Relaxed surfaces of LaPbBi3Ti3 (Fmmm)

Miller indices refer to the conventional cell with roughly a = 6.0 Å, b = 10.4 Å, c = 25.4 Å. A slab's termination, or an adsorbate's site, needn't be the most stable one. Unless it was free, the lattice is the bulk crystal's, which may come from another functional.

A (001) slab (6 Bi, 2 La, 2 Pb and 6 Ti atoms), relaxed in r2SCAN:
16
Lattice="6.0011 0 0 3.0006 5.2188 0 0 0 25.3926" pbc="T T F"
La 0 0 7.92
Bi 3.001 1.738 8.044
Bi 6.001 3.481 8.044
Ti 3.001 0 10.368
Ti 1.5 2.609 10.367
Ti 4.501 2.609 10.367
Pb 0 0 11.099
Bi 3.001 1.738 12.696
Bi 6.001 3.481 12.696
Pb 0 0 14.293
Ti 3.001 0 15.025
Ti 1.5 2.609 15.026
Ti 4.501 2.609 15.026
Bi 3.001 1.738 17.349
Bi 6.001 3.481 17.349
La 0 0 17.473

A (111) slab (18 Bi, 6 La, 6 Pb and 18 Ti atoms), relaxed in r2SCAN:
48
Lattice="6.0199 0 0 1.4956 12.881 0 0 0 30.2693" pbc="T T F"
Pb 3.005 2.859 7.956
Ti 6.017 3.14 8.218
Bi 1.513 9.009 8.365
La 3.055 5.983 8.588
Bi 5.954 0.532 8.866
Bi 4.467 8.712 9.792
Ti 6.109 11.019 9.845
Bi 6.073 5.342 9.921
Ti 2.87 11.087 9.873
Ti 1.444 2.703 10.44
Ti 4.535 2.794 10.479
Bi 3.033 0.32 10.785
La 1.525 8.062 11.67
Bi 2.945 4.876 11.757
Ti 4.494 10.521 12.163
Pb 1.48 11.226 12.385
Pb 6.018 1.638 12.897
Ti 3.012 2.278 13.005
Bi 4.555 7.957 13.409
La 6.001 4.828 13.516
Bi 4.489 12.527 14.232
Ti 3.013 10.038 14.748
Ti 6.014 10.105 14.767
Bi 1.472 7.638 15.084
Bi 3.053 4.193 15.185
Ti 4.53 1.726 15.502
Ti 1.511 1.793 15.521
Bi 1.531 12.184 16.037
La 4.543 7.002 16.753
Bi 5.989 3.874 16.86
Ti 1.513 9.553 17.265
Pb 4.526 10.192 17.373
Pb 3.044 0.604 17.885
Ti 6.051 1.309 18.106
Bi 1.579 6.955 18.512
La 2.999 3.769 18.599
Bi 1.491 11.511 19.484
Ti 6.01 9.037 19.791
Ti 3.08 9.128 19.829
Bi 4.471 6.489 20.348
Ti 1.655 0.743 20.396
Ti 4.435 0.811 20.425
Bi 6.077 3.119 20.477
Bi 4.59 11.298 21.403
La 1.469 5.848 21.681
Bi 3.011 2.822 21.904
Ti 4.527 8.69 22.051
Pb 1.52 8.971 22.314

A (131) slab (24 Bi, 8 La, 8 Pb and 24 Ti atoms), relaxed in r2SCAN:
64
Lattice="10.4051 0 0 2.5958 12.705 0 0 0 27.0554" pbc="T T F"
Bi 5.927 8.466 8.148
Ti 2.44 2.251 8.161
Ti 7.81 2.393 8.198
Bi 9.694 8.153 8.464
La 2.733 7.966 8.738
Bi 9.49 12.617 8.651
Bi 6.085 12.587 8.775
Ti 7.82 10.254 9.006
Pb 2.619 11.176 9.089
Bi 3.338 4.622 9.18
Pb 10.351 1.656 9.347
Ti 5.169 2.334 9.379
Bi 6.956 4.698 9.388
La 10.401 4.915 9.754
Ti 10.377 10.298 10.244
Ti 5.246 10.187 10.28
Ti 7.746 2.024 10.764
Ti 2.604 2.101 10.777
La 7.779 7.488 11.37
Bi 11.223 7.752 11.454
Bi 4.389 7.755 11.583
Ti 2.601 9.962 11.901
Pb 7.833 10.686 11.881
Bi 4.331 12.304 12.007
Bi 11.27 12.306 12.067
Pb 5.194 1.303 12.174
Ti 10.389 1.98 12.369
La 5.149 4.552 12.396
Bi 8.608 4.279 12.476
Bi 1.746 4.271 12.575
Ti 10.448 9.784 13.323
Ti 5.219 9.885 13.361
Ti 2.612 1.751 13.694
Ti 7.788 1.851 13.733
Bi 6.085 7.365 14.48
Bi 9.628 7.357 14.58
La 2.682 7.084 14.659
Ti 7.847 9.655 14.687
Pb 2.637 10.332 14.882
Bi 6.095 12.037 15.048
Bi 9.562 12.034 14.988
Pb 10.403 0.949 15.174
Ti 5.23 1.673 15.154
Bi 3.442 3.88 15.472
Bi 7.013 3.883 15.601
La 10.457 4.147 15.685
Ti 5.227 9.534 16.278
Ti 10.49 9.611 16.291
Ti 7.859 1.338 16.812
Ti 2.585 1.448 16.776
La 7.835 6.72 17.301
Bi 11.28 6.938 17.667
Ti 2.662 9.301 17.677
Pb 7.885 9.98 17.709
Bi 4.493 7.013 17.876
Pb 5.212 0.46 17.966
Ti 10.416 1.382 18.049
La 5.098 3.669 18.318
Bi 4.342 11.753 18.28
Bi 11.341 11.723 18.405
Bi 8.543 3.482 18.591
Bi 1.904 3.169 18.907
Ti 10.426 9.242 18.857
Ti 5.391 9.384 18.895

A (011) slab (18 Bi, 6 La, 6 Pb and 18 Ti atoms), relaxed in r2SCAN:
48
Lattice="6.0011 0 0 0 13.6524 0 0 0 29.6858" pbc="T T F"
Bi 0 2.91 7.946
Pb 3.001 6.17 8.381
Ti 0 5.723 8.589
Bi 3.001 13.208 8.814
Bi 0 8.431 8.915
Ti 1.438 10.949 9.446
Ti 4.563 10.949 9.446
La 3.001 3.084 9.46
La 0 0.471 10.419
Bi 3.001 8.964 10.769
Bi 0 3.945 10.908
Ti 1.461 6.505 10.893
Ti 4.54 6.505 10.893
Ti 3.001 11.803 11.579
Pb 0 11.23 11.923
Bi 3.001 0.948 12.162
Bi 3.001 4.742 12.627
Pb 0 8.102 13.074
Ti 3.001 7.563 13.332
Bi 0 1.671 13.893
Ti 1.5 12.872 13.985
Ti 4.501 12.872 13.985
Bi 3.001 10.336 14.051
La 0 5.15 14.414
La 3.001 2.517 15.272
Bi 0 10.984 15.635
Ti 1.501 8.448 15.701
Ti 4.5 8.448 15.701
Bi 3.001 5.997 15.793
Ti 0 0.104 16.354
Pb 3.001 13.218 16.611
Bi 0 2.926 17.059
Bi 0 6.719 17.524
Pb 3.001 10.09 17.763
Ti 0 9.517 18.107
Ti 1.54 1.163 18.792
Ti 4.461 1.163 18.792
Bi 3.001 3.722 18.778
Bi 0 12.356 18.917
La 3.001 7.196 19.267
La 0 4.584 20.226
Ti 1.562 10.371 20.24
Ti 4.439 10.371 20.24
Bi 3.001 12.889 20.771
Bi 0 8.112 20.872
Ti 3.001 1.944 21.097
Pb 0 1.498 21.305
Bi 3.001 4.757 21.74

A (112) slab (30 Bi, 10 La, 10 Pb and 30 Ti atoms), relaxed in r2SCAN:
80
Lattice="6.0199 0 0 -0.0376 27.2924 0 0 0 28.829" pbc="T T F"
Pb 5.977 21.668 7.999
Ti 2.951 21.511 8.29
Bi 5.947 1.605 8.424
Bi 2.997 24.211 8.434
Ti 1.49 26.658 9.061
Ti 4.389 26.655 9.051
La 5.926 18.7 9.206
Bi 1.442 15.623 9.556
Bi 1.751 5.847 9.74
La 2.868 2.62 10.008
Pb 4.57 9.16 10.33
Bi 2.921 19.619 10.347
Ti 1.528 22.312 10.4
Bi 5.96 24.703 10.405
Ti 4.455 22.235 10.453
Ti 1.603 8.565 10.584
Bi 1.578 11.304 10.88
Bi 4.518 16.176 10.888
Ti -0.001 0.267 11.206
La 4.642 6.112 11.44
Ti 0.103 13.847 11.44
Ti 2.885 13.902 11.398
Pb 2.967 26.987 11.501
Bi 5.961 3.042 11.852
Bi 0.031 20.391 12.102
La 1.426 17.24 12.549
Pb 2.986 23.77 12.646
Bi 4.489 11.95 12.74
Ti 0.078 9.514 12.828
Ti 3.024 9.425 12.877
Ti -0.025 23.139 12.895
Bi 1.526 6.962 12.965
Bi 3.05 3.646 13.406
Ti 1.499 1.242 13.577
Ti 4.532 1.166 13.612
Ti 4.496 14.843 13.563
Bi 0.002 25.965 13.599
La 3.013 20.752 13.819
Pb 1.492 14.276 13.894
Bi 4.386 17.64 14.26
Bi 4.625 7.669 14.569
Pb 1.5 11.033 14.935
La 5.998 4.557 15.01
Ti 4.479 24.143 15.217
Bi 2.951 26.636 15.23
Ti 4.515 10.466 15.266
Ti 1.493 24.067 15.252
Bi 5.961 21.663 15.424
Ti 3.016 2.17 15.934
Bi 1.465 18.347 15.864
Ti 2.913 15.795 16.001
Ti 5.987 15.884 15.952
Bi 4.522 13.359 16.089
Pb 0.006 1.539 16.183
La 1.565 8.069 16.28
Bi 2.96 4.918 16.727
Bi 3.05 22.267 16.977
Pb -0.014 25.615 17.328
Ti 0.106 11.407 17.431
Ti 2.888 11.462 17.39
La 4.369 19.197 17.389
Ti 2.992 25.042 17.623
Bi 4.493 9.133 17.941
Bi 1.413 14.005 17.949
Ti 1.388 16.744 18.245
Bi 3.051 0.606 18.424
Ti 1.463 2.997 18.429
Ti 4.556 3.074 18.376
Bi 0.07 5.69 18.483
Pb 4.441 16.149 18.499
La 0.123 22.689 18.821
Bi 1.24 19.462 19.089
Bi 1.549 9.686 19.273
La 3.085 6.609 19.623
Ti 1.464 25.943 19.768
Ti 4.585 25.947 19.778
Bi 6.014 1.098 20.395
Bi 3.064 23.704 20.405
Ti 0.04 3.798 20.539
Pb 3.034 3.641 20.83

A (110) slab (30 Bi, 10 La, 10 Pb and 30 Ti atoms), relaxed in r2SCAN:
80
Lattice="6.0199 0 0 0 25.2312 0 0 0 27.8141" pbc="T T F"
Bi 5.907 0 7.579
Bi 0.021 4.589 7.899
Bi 0.021 20.643 7.899
La 1.525 7.645 8.828
Pb 1.508 10.904 8.789
Pb 1.508 14.327 8.789
La 1.525 17.586 8.828
Ti 1.334 2.17 8.864
Ti 4.622 2.269 8.861
Ti 4.622 22.963 8.861
Ti 1.334 23.061 8.864
Ti 4.532 10.306 9.028
Ti 4.532 14.925 9.028
Bi 2.945 4.56 9.273
Bi 2.945 20.671 9.273
Bi 3.017 0 9.581
Bi 4.554 7.853 10.299
Bi 4.554 17.378 10.299
Bi 4.494 12.616 10.446
Ti 3.002 2.351 11.297
La 0.036 4.862 11.334
La 0.036 20.369 11.334
Ti 3.002 22.88 11.297
Pb 6.004 1.632 11.384
Ti 3.026 10.215 11.368
Ti 5.986 10.28 11.354
Ti 3.026 15.017 11.368
Ti 5.986 14.951 11.354
Pb 6.004 23.599 11.384
Bi 1.461 7.912 12.152
Bi 1.525 12.616 12.179
Bi 1.461 17.319 12.152
Bi 2.987 0 13.005
Bi 3.063 4.634 13.011
Bi 3.063 20.597 13.011
Ti 4.524 2.28 13.907
Ti 1.514 2.355 13.907
La 4.524 7.622 13.907
Ti 1.514 10.21 13.907
Pb 4.524 10.885 13.907
Pb 4.524 14.346 13.907
Ti 1.514 15.022 13.907
La 4.524 17.609 13.907
Ti 1.514 22.876 13.907
Ti 4.524 22.951 13.907
Bi 0.042 0 14.81
Bi 5.986 4.634 14.803
Bi 5.986 20.597 14.803
Bi 1.503 12.616 15.636
Bi 1.567 7.912 15.662
Bi 1.567 17.319 15.662
Pb 3.045 1.632 16.431
Ti 0.003 10.215 16.446
Ti 0.003 15.017 16.446
Pb 3.045 23.599 16.431
Ti 0.027 2.351 16.517
La 2.993 4.862 16.48
Ti 3.063 10.28 16.46
Ti 3.063 14.951 16.46
La 2.993 20.369 16.48
Ti 0.027 22.88 16.517
Bi 4.555 12.616 17.368
Bi 4.494 7.853 17.515
Bi 4.494 17.378 17.515
Bi 0.012 0 18.233
Bi 0.084 4.56 18.541
Bi 0.084 20.671 18.541
Ti 4.516 10.306 18.786
Ti 4.516 14.925 18.786
Ti 1.695 2.17 18.95
Ti 1.695 23.061 18.95
Ti 4.426 2.269 18.953
La 1.504 7.645 18.987
Pb 1.521 10.904 19.025
Pb 1.521 14.327 19.025
La 1.504 17.586 18.987
Ti 4.426 22.963 18.953
Bi 3.007 4.589 19.915
Bi 3.007 20.643 19.915
Bi 3.142 0 20.235

A (115) slab (18 Bi, 6 La, 6 Pb and 18 Ti atoms), relaxed in r2SCAN:
48
Lattice="6.0199 0 0 1.458 18.1195 0 0 0 28.3697" pbc="T T F"
Bi 4.463 16.46 7.708
La 1.492 14.936 8.839
Ti 1.459 0.128 9.242
Ti 4.572 0.104 9.218
Bi 5.944 2.633 9.737
Pb 2.937 4.706 10.125
Bi 4.517 13.718 10.117
Ti 5.906 5.225 10.637
Bi 5.732 8.031 10.79
Ti 4.487 16.5 10.776
Bi 1.552 12.452 11.25
Bi 3.015 1.31 11.29
Pb 1.47 16.941 11.326
La 4.655 10.942 12.124
Ti 1.387 3.427 12.331
La 2.863 7.118 12.257
Ti 4.498 3.513 12.42
Ti 3.004 14.615 12.483
Ti 6.006 14.605 12.477
Bi 5.992 5.731 13.47
Bi 4.477 16.901 13.608
Bi 1.612 9.885 13.731
Pb 5.991 1.262 13.776
Ti 2.983 1.627 14.214
Ti 1.504 12.759 14.155
Bi 2.874 4.5 14.639
Pb 4.516 13.123 14.593
Bi 1.468 15.604 14.761
Bi 4.514 8.654 14.9
Ti 6.009 10.873 15.949
Ti 2.94 17.889 15.887
Ti 5.958 17.899 15.892
Ti 3.1 10.958 16.038
La 1.624 7.267 16.113
La 5.852 3.443 16.246
Pb 4.474 15.564 17.043
Bi 2.934 1.933 17.12
Bi 1.472 13.075 17.08
Bi 4.774 6.354 17.579
Ti 1.458 16.005 17.594
Ti 4.601 9.161 17.733
Pb 1.549 9.679 18.245
Bi 5.99 0.668 18.253
Bi 4.563 11.752 18.633
Ti 3.027 14.258 19.128
Ti 5.935 14.281 19.151
La 4.453 17.569 19.531
Bi 1.482 16.045 20.662

A (100) slab (24 Bi, 8 La, 8 Pb and 24 Ti atoms), relaxed in r2SCAN:
64
Lattice="10.4376 0 0 5.2188 12.6156 0 0 0 27.6422" pbc="T T F"
Ti 2.435 2.263 8.261
Ti 13.222 10.353 8.261
Bi 7.042 0.115 9.03
Bi 8.615 12.501 9.03
Bi 3.471 4.638 9.09
Bi 12.185 7.977 9.09
Bi 6.916 4.469 9.176
Bi 8.74 8.146 9.176
La 10.321 4.983 9.406
La 5.335 7.633 9.406
Pb 10.397 1.691 9.464
Ti 5.166 2.231 9.488
Ti 10.49 10.385 9.488
Pb 5.26 10.925 9.464
Ti 7.786 2.31 10.827
Ti 7.871 10.306 10.827
Ti 2.635 2.313 10.866
Ti 13.021 10.302 10.866
La 5.195 4.92 12.239
La 10.461 7.696 12.239
Bi 1.783 0.007 12.34
Pb 5.236 1.676 12.34
Bi 8.71 4.648 12.299
Bi 12.094 4.657 12.297
Bi 3.563 7.958 12.297
Bi 6.946 7.967 12.299
Pb 10.421 10.939 12.34
Bi 13.873 12.609 12.34
Ti 10.397 2.282 12.394
Ti 5.26 10.333 12.394
Ti 2.602 2.39 13.82
Ti 7.821 2.39 13.822
Ti 7.836 10.226 13.822
Ti 13.054 10.226 13.82
Ti 5.178 2.282 15.248
Ti 10.479 10.333 15.248
Bi 7.002 0.007 15.302
Pb 10.455 1.676 15.303
Bi 3.491 4.648 15.344
Bi 6.875 4.657 15.346
Bi 8.781 7.958 15.346
Bi 12.165 7.967 15.344
Pb 5.202 10.939 15.303
Bi 8.655 12.609 15.302
La 10.414 4.92 15.403
La 5.243 7.696 15.403
Ti 2.567 2.31 16.816
Ti 7.854 2.313 16.776
Ti 7.802 10.302 16.776
Ti 13.09 10.306 16.816
Pb 5.178 1.691 18.179
Ti 10.385 2.231 18.154
La 5.102 4.983 18.236
La 10.554 7.633 18.236
Ti 5.271 10.385 18.154
Pb 10.479 10.925 18.179
Bi 12.135 4.469 18.466
Bi 3.522 8.146 18.466
Bi 1.823 0.115 18.613
Bi 8.69 4.638 18.553
Bi 6.966 7.977 18.553
Bi 13.833 12.501 18.613
Ti 7.654 2.263 19.381
Ti 8.003 10.353 19.381
